Relaxed surfaces of Fe7B3 (P63mc)

Miller indices refer to the conventional cell with roughly a = 7.0 Å, c = 4.2 Å. A slab's termination, or an adsorbate's site, needn't be the most stable one. Unless it was free, the lattice is the bulk crystal's, which may come from another functional.

A (10-10) slab (12 B and 28 Fe atoms, net moment 50.3 μB), relaxed in PBEsol:
40
Lattice="4.2711 0 0 0 6.9829 0 0 0 25.1752" pbc="T T F"
Fe 2.151 0 7.151
Fe 3.286 2.117 7.398
Fe 3.286 4.866 7.398
B 1.008 1.6 7.617
B 1.008 5.383 7.617
Fe 1.191 3.491 8.131
Fe 4.256 0 8.417
B 3.108 3.491 8.85
Fe 2.162 1.278 9.323
Fe 2.162 5.705 9.323
Fe 0.038 2.189 9.853
Fe 0.038 4.794 9.853
B 0.904 0 10.272
Fe 2.065 3.491 10.592
Fe 3.337 0 11.076
B 3.08 1.97 11.458
B 3.08 5.013 11.458
Fe 1.202 1.293 11.831
Fe 1.202 5.69 11.831
Fe 0.028 3.491 12.069
Fe 2.164 3.491 13.106
Fe 3.338 1.293 13.345
Fe 3.338 5.69 13.345
B 0.945 1.97 13.717
B 0.945 5.013 13.717
Fe 1.201 0 14.099
Fe 4.201 3.491 14.583
B 3.04 0 14.903
Fe 2.174 2.189 15.322
Fe 2.174 4.794 15.322
Fe 0.027 1.278 15.852
Fe 0.027 5.705 15.852
B 0.972 3.491 16.325
Fe 2.12 0 16.758
Fe 3.327 3.491 17.045
B 3.143 1.6 17.558
B 3.143 5.383 17.558
Fe 1.15 2.117 17.777
Fe 1.15 4.866 17.777
Fe 0.016 0 18.024

A (0001) slab (18 B and 42 Fe atoms, net moment 75.8 μB), relaxed in PBEsol with the first 20 atoms held:
60
Lattice="6.9829 0 0 -3.4915 6.0474 0 0 0 26.1014" pbc="T T F"
Fe 3.491 2.016 11.341
Fe -1.287 3.289 11.448
Fe 1.287 3.289 11.448
Fe 0 5.518 11.448
B 1.974 1.14 12.372
B 5.009 1.14 12.372
B 3.491 3.768 12.372
Fe 0 1.515 12.625
Fe -2.18 5.29 12.625
Fe 2.18 5.29 12.625
Fe 0 4.032 13.477
Fe 3.491 0.53 13.584
Fe 2.205 2.759 13.584
Fe 4.778 2.759 13.584
B 0 2.279 14.508
B -1.518 4.908 14.508
B 1.518 4.908 14.508
Fe 1.312 0.757 14.76
Fe 5.671 0.757 14.76
Fe 3.491 4.533 14.76
Fe 3.491 2.016 7.213
Fe -1.329 3.264 7.209
Fe 1.329 3.264 7.209
Fe 0 5.567 7.209
B 1.897 1.095 7.881
B 5.086 1.095 7.881
B 3.491 3.857 7.881
Fe 0 1.493 8.401
Fe -2.199 5.301 8.401
Fe 2.199 5.301 8.401
Fe 0 4.032 9.189
Fe 3.491 0.518 9.277
Fe 2.194 2.765 9.277
Fe 4.788 2.765 9.277
B 0 2.284 10.241
B -1.513 4.905 10.241
B 1.513 4.905 10.241
Fe 1.317 0.76 10.502
Fe 5.666 0.76 10.502
Fe 3.491 4.527 10.502
Fe 3.491 2.016 15.723
Fe -1.326 3.266 15.718
Fe 1.326 3.266 15.718
Fe 0 5.563 15.718
B 1.989 1.148 16.699
B 4.994 1.148 16.699
B 3.491 3.751 16.699
Fe 0 1.547 16.763
Fe -2.152 5.274 16.763
Fe 2.152 5.274 16.763
Fe 0 4.032 17.691
Fe 3.491 0.37 18.014
Fe 2.066 2.839 18.014
Fe 4.917 2.839 18.014
Fe 1.21 0.699 18.697
Fe 5.773 0.699 18.697
B 0 2.339 18.674
Fe 3.491 4.65 18.697
B -1.465 4.878 18.674
B 1.465 4.878 18.674

A (10-11) slab (18 B and 42 Fe atoms, net moment 76.7 μB), relaxed in PBEsol with the first 20 atoms held:
60
Lattice="6.9829 0 0 3.4915 7.4036 0 0 0 23.7276" pbc="T T F"
B 6.983 2.411 10.559
Fe 3.491 0.449 10.813
Fe 4.803 6.248 10.773
Fe 9.163 6.248 10.773
Fe 5.696 3.935 10.966
Fe 8.27 3.935 10.966
B 3.491 4.859 11.444
Fe 1.312 1.314 11.643
Fe 5.671 1.314 11.643
Fe 3.491 2.833 11.613
Fe 6.983 5.712 12.194
B 5.465 7.022 12.531
B 8.5 7.022 12.531
B 1.974 2.713 12.96
B 5.009 2.713 12.96
Fe 6.983 3.165 12.951
Fe 4.778 4.734 13.016
Fe 9.187 4.734 13.016
Fe 3.491 6.862 12.954
Fe 3.491 0.816 13.169
B 6.983 0.006 7.294
Fe 2.215 3.805 7.366
Fe 4.768 3.805 7.366
Fe 6.983 5.244 7.404
Fe 1.406 1.391 7.499
Fe 5.577 1.391 7.499
B 3.491 2.219 7.66
Fe 3.491 0.296 8.162
Fe 4.806 6.255 8.156
Fe 9.16 6.255 8.156
Fe 6.983 3.206 8.638
B 5.466 4.54 9.064
B 8.5 4.54 9.064
Fe 6.983 0.725 9.444
B 1.975 0.241 9.486
B 5.008 0.241 9.486
Fe 2.24 2.281 9.478
Fe 4.743 2.281 9.478
Fe 3.491 4.428 9.496
Fe 6.983 5.745 9.678
B 6.983 4.856 14.052
Fe 1.348 1.308 14.222
Fe 5.635 1.308 14.222
Fe 3.491 2.924 14.327
Fe 5.696 6.398 14.459
Fe 8.27 6.398 14.459
B 3.491 7.384 14.941
Fe 5.652 3.799 15.2
Fe 8.314 3.799 15.2
Fe 3.491 5.397 15.166
Fe 3.491 0.774 15.667
Fe 6.983 1.948 16.085
B 2.033 2.043 16.061
B 4.95 2.043 16.061
B 5.025 5.282 16.335
B 8.94 5.282 16.335
Fe 6.983 5.683 16.353
Fe 4.873 7.353 16.449
Fe 9.093 7.353 16.449
Fe 3.491 3.423 16.548

A (11-20) slab (18 B and 42 Fe atoms, net moment 75.4 μB), relaxed in PBEsol with the first 20 atoms held:
60
Lattice="4.2711 0 0 0 12.0948 0 0 0 23.3274" pbc="T T F"
Fe 2.164 2.759 10.561
Fe 1.206 5.29 10.586
Fe 3.341 6.805 10.586
Fe 0.029 9.336 10.561
B 0.953 1.14 10.792
B 3.088 10.955 10.792
B 3.088 4.908 11.248
B 0.953 7.187 11.248
Fe 3.341 0.757 11.454
Fe 0.029 3.289 11.479
Fe 2.164 8.806 11.479
Fe 1.206 11.337 11.454
Fe 1.206 1.515 12.766
B 3.088 2.279 12.766
Fe 2.057 4.032 12.766
Fe 0.029 5.518 12.766
Fe 2.164 6.577 12.766
Fe 4.193 8.063 12.766
B 0.953 9.815 12.766
Fe 3.341 10.58 12.766
Fe 0.082 3.192 7.203
Fe 2.217 8.903 7.203
Fe 3.311 0.791 7.262
B 3.036 4.778 7.337
B 0.901 7.317 7.337
Fe 1.175 11.304 7.262
B 1.096 1.249 7.472
B 3.231 10.845 7.472
Fe 1.083 5.342 7.89
Fe 3.218 6.753 7.89
Fe 2.209 2.864 8.001
Fe 0.074 9.231 8.001
Fe 4.264 2 9.243
Fe 2.129 10.095 9.243
Fe 2.144 0.567 9.256
B 0.95 3.804 9.277
Fe 3.337 4.57 9.292
Fe 1.202 7.524 9.292
B 3.085 8.291 9.277
Fe 0.009 11.528 9.256
Fe 0.03 3.269 14.047
Fe 2.165 8.826 14.047
Fe 3.331 0.756 14.063
Fe 1.196 11.338 14.063
B 3.075 4.911 14.271
B 0.939 7.184 14.271
B 0.94 1.151 14.732
B 3.076 10.944 14.732
Fe 2.15 2.766 15.04
Fe 1.172 5.282 14.951
Fe 3.308 6.813 14.951
Fe 0.015 9.328 15.04
Fe 2.209 0.527 16.195
Fe 4.195 2.019 16.214
B 0.913 3.778 16.186
Fe 3.296 4.483 16.204
Fe 1.16 7.612 16.204
B 3.049 8.317 16.186
Fe 2.059 10.076 16.214
Fe 0.073 11.568 16.195

A (20-21) slab (30 B and 70 Fe atoms, net moment 128 μB), relaxed in PBEsol with the first 34 atoms held:
100
Lattice="6.9829 0 0 3.4915 10.4661 0 0 0 26.1755" pbc="T T F"
Fe 6.983 0.116 11.219
B 5.465 10.159 11.379
B 8.5 10.159 11.379
Fe 1.287 3.667 11.559
Fe 5.696 3.667 11.559
B 6.983 2.095 11.683
B 3.491 4.698 11.702
B 5.465 7.099 12.006
B 8.5 7.099 12.006
Fe 6.983 5.752 12.125
Fe 6.983 8.441 12.208
Fe 3.491 2.844 12.536
Fe 3.491 7.089 12.458
Fe 3.491 0.33 12.577
Fe 1.312 1.422 13.071
Fe 5.671 1.422 13.071
Fe 4.803 9.269 13.074
Fe 9.163 9.269 13.074
Fe 2.205 5.104 13.226
Fe 4.778 5.104 13.226
Fe 6.983 3.602 13.687
B 1.974 3.179 13.847
B 5.009 3.179 13.847
Fe 5.696 7.153 14.027
Fe 8.27 7.153 14.027
B 6.983 5.581 14.151
B 3.491 8.184 14.17
B 1.974 0.119 14.474
B 5.009 0.119 14.474
Fe 6.983 9.238 14.593
Fe 3.491 1.46 14.676
Fe 6.983 0.109 14.926
Fe 3.491 3.816 15.045
Fe 3.491 6.33 15.004
B 1.627 0.125 7.136
B 5.356 0.125 7.136
Fe 6.983 1.31 7.321
Fe 3.491 9.37 7.259
Fe 6.983 6.337 7.648
Fe 3.491 0.117 7.706
Fe 6.983 3.717 7.776
Fe 2.105 2.239 8.075
Fe 4.878 2.239 8.075
Fe 5.668 8.589 8.134
Fe 8.298 8.589 8.134
Fe 2.197 4.934 8.164
Fe 4.786 4.934 8.164
Fe 3.491 7.094 8.744
B 5.458 6.693 8.922
B 8.508 6.693 8.922
Fe 1.32 0.131 9.155
Fe 5.663 0.131 9.155
B 3.491 9.041 9.211
B 3.491 1.322 9.278
B 1.515 3.605 9.515
B 5.468 3.605 9.515
Fe 6.983 2.262 9.673
Fe 6.983 4.979 9.732
Fe 3.491 3.583 9.949
Fe 6.983 7.342 10.091
Fe 6.983 9.835 10.077
Fe 2.187 5.789 10.605
Fe 4.796 5.789 10.605
Fe 4.815 8.388 10.578
Fe 9.151 8.388 10.578
Fe 2.192 1.628 10.776
Fe 4.791 1.628 10.776
Fe 5.661 4.9 15.522
Fe 8.305 4.9 15.522
Fe 1.327 2.274 15.563
Fe 5.656 2.274 15.563
Fe 4.777 8.566 15.687
Fe 9.189 8.566 15.687
Fe 6.983 7.044 16.11
B 4.99 6.649 16.372
B 8.976 6.649 16.372
Fe 2.194 0.164 16.487
Fe 4.789 0.164 16.487
B 6.983 9.033 16.585
B 6.983 1.22 16.734
B 1.977 3.65 16.929
B 5.006 3.65 16.929
Fe 3.491 2.316 17.061
Fe 3.491 5.047 17.179
Fe 6.983 3.395 17.376
Fe 3.491 9.816 17.532
Fe 3.491 7.367 17.572
Fe 5.79 5.627 17.925
Fe 8.176 5.627 17.925
Fe 5.687 8.242 17.928
Fe 8.278 8.242 17.928
Fe 1.456 1.559 18.246
Fe 5.527 1.559 18.246
Fe 3.491 0.107 18.547
B 5.105 10.036 18.553
B 8.86 10.036 18.553
Fe 2.159 3.691 18.946
Fe 4.824 3.691 18.946
B 3.491 2.054 19.047
B 6.983 4.42 19.029

A (21-30) slab (30 B and 70 Fe atoms, net moment 125.4 μB), relaxed in PBEsol with the first 38 atoms held:
100
Lattice="4.2711 0 0 0 18.4751 0 0 0 26.423" pbc="T T F"
Fe 1.206 1.487 11.069
B 3.088 11.131 11.223
B 0.953 7.344 11.487
Fe 3.341 16.988 11.641
Fe 0.029 9.584 11.756
B 0.953 16.237 11.786
B 3.088 5.106 11.918
Fe 0.029 3.473 11.997
Fe 4.193 14.516 12.117
Fe 3.341 7.094 12.21
Fe 2.164 13.057 12.398
Fe 3.341 0.992 12.5
Fe 1.206 5.607 12.496
Fe 0.029 12.016 12.598
Fe 1.206 17.979 12.786
Fe 2.057 10.557 12.879
Fe 2.164 3.126 12.999
B 0.953 1.492 13.078
B 3.088 8.836 13.21
Fe 2.164 15.489 13.24
Fe 1.206 8.086 13.355
B 3.088 17.729 13.509
B 0.953 13.943 13.773
Fe 3.341 5.111 13.927
Fe 0.029 16.183 14.041
B 0.953 4.36 14.072
B 3.088 11.704 14.204
Fe 0.029 10.071 14.283
Fe 4.193 2.639 14.403
Fe 3.341 13.692 14.495
Fe 2.164 1.18 14.684
Fe 3.341 7.59 14.786
Fe 1.206 12.205 14.782
Fe 0.029 0.14 14.884
Fe 1.206 6.102 15.072
Fe 2.057 17.155 15.165
Fe 2.164 9.724 15.284
B 0.953 8.09 15.364
Fe 3.288 3.653 7.171
B 0.927 3.042 7.299
Fe 4.204 1.301 7.594
Fe 2.215 18.333 7.899
Fe 3.273 6.286 8.049
Fe 0.078 17.3 8.089
Fe 1.172 4.744 8.266
Fe 2.064 15.836 8.348
B 0.996 6.701 8.44
Fe 2.153 8.371 8.515
Fe 2.146 2.263 8.632
B 3.05 14.113 8.71
Fe 1.162 13.421 8.828
B 3.097 4.509 8.951
B 0.938 0.738 9.219
Fe 3.285 10.34 9.379
Fe 0.03 2.95 9.491
B 0.985 9.722 9.477
Fe 0.017 15.322 9.643
B 3.08 16.966 9.642
Fe 4.25 7.955 9.722
Fe 3.333 0.489 9.952
Fe 2.163 6.449 10.142
Fe 3.306 12.882 10.215
Fe 1.201 17.476 10.227
Fe 0.039 5.419 10.324
Fe 1.188 11.378 10.515
Fe 2.066 3.949 10.601
Fe 2.166 15.022 10.715
B 0.939 13.372 10.805
B 3.077 2.238 10.944
Fe 2.165 8.891 10.966
Fe 2.159 3.609 15.531
B 3.066 15.407 15.482
Fe 1.198 14.636 15.625
B 3.033 5.826 15.793
B 0.952 2.015 16.062
Fe 3.345 11.767 16.179
Fe 0.01 4.312 16.287
B 0.949 11.01 16.344
Fe 0.058 16.561 16.553
Fe 3.293 1.771 16.746
Fe 0.002 9.256 16.711
B 3.213 18.224 16.77
Fe 1.184 0.223 16.983
Fe 2.146 7.837 17.018
Fe 4.269 6.74 17.072
Fe 3.217 14.161 17.131
Fe 1.084 12.797 17.396
Fe 2.208 16.383 17.408
Fe 2.094 5.259 17.553
B 0.873 14.834 17.582
Fe 1.116 2.916 17.843
B 3.111 3.468 17.768
Fe 2.228 10.363 17.76
B 3.02 12.347 18.06
Fe 0.099 10.853 18.479
B 1.12 8.951 18.633
Fe 4.236 4.867 18.752
B 3.117 6.579 18.785
Fe 3.354 8.55 18.897
Fe 1.097 6.981 19.111

A (11-21) slab (24 B and 56 Fe atoms, net moment 101.5 μB), relaxed in PBEsol with the first 30 atoms held:
80
Lattice="8.1855 0 0 -0.7499 8.1511 0 0 0 24.7927" pbc="T T F"
Fe 4.456 5.671 10.38
Fe 0.363 5.278 10.735
B 2.726 4.679 10.788
Fe -0.121 7.717 10.789
B -0.073 3.303 10.965
B 6.999 0.39 11.141
Fe 2.862 0.89 11.125
Fe 2.26 6.571 11.376
Fe 3.977 3.236 11.461
Fe 6.353 6.178 11.732
Fe 4.416 7.832 11.664
Fe 0.624 1.808 12.14
Fe 6.336 2.066 12.087
B 5.524 4.364 12.14
B 4.41 1.452 12.316
B 1.611 0.075 12.493
Fe 1.739 4.153 12.476
Fe 7.451 4.074 12.728
Fe 3.972 5.478 12.812
Fe 0.324 6.337 13.015
Fe 6.684 8.114 13.083
Fe 2.592 7.721 13.438
Fe 2.858 2.009 13.492
B 4.954 7.122 13.491
B 2.156 5.746 13.668
B 1.042 2.833 13.845
Fe 5.091 3.333 13.828
Fe 5.239 0.863 14.08
Fe 6.205 5.679 14.164
Fe 7.395 2.124 14.367
Fe 4.703 7.348 7.183
B 4.709 3.433 7.261
Fe 2.171 7.208 7.451
Fe 7.762 0.407 7.655
Fe 4.128 1.538 7.653
Fe 2.216 3.122 7.751
B 0.356 2.274 7.967
Fe 6.385 2.682 7.977
Fe 5.815 5.163 8.075
B 5.855 0.77 8.311
B 3.902 5.884 8.298
Fe -0.081 6.581 8.441
Fe 1.743 0.848 8.678
Fe -0.036 4.112 8.703
Fe 4.054 3.783 9.04
Fe 2.132 5.391 9.016
Fe 3.393 7.745 9.333
B 3.296 1.918 9.434
Fe 5.851 7.477 9.498
B 1.437 7.214 9.615
Fe 7.711 1.711 9.785
B 6.831 5.747 9.756
Fe 5.222 1.626 10.044
Fe 1.741 3.035 10.116
Fe 6.274 3.877 10.309
Fe 1.134 0.523 14.417
Fe 0.404 4.499 14.755
B -0.484 6.865 14.814
Fe 2.834 4.251 14.897
B 6.675 3.91 15.005
Fe 3.878 6.514 15.146
B 3.923 2.558 15.231
Fe 1.437 6.575 15.381
Fe 6.123 7.908 15.549
Fe 3.341 0.719 15.705
Fe 1.336 2.376 15.952
Fe 5.691 1.935 16.126
Fe 5.067 4.327 16.116
B 7.752 1.394 16.252
Fe 7.281 5.711 16.433
B 4.28 8.129 16.381
Fe 7.498 3.378 16.792
B 3.384 5.181 16.83
Fe 0.193 8.113 16.776
Fe 1.472 4.635 16.959
Fe 3.293 2.975 17.108
Fe 5.092 6.413 17.188
B 2.357 1.164 17.311
Fe 2.585 7.092 17.318
B 0.688 6.341 17.437
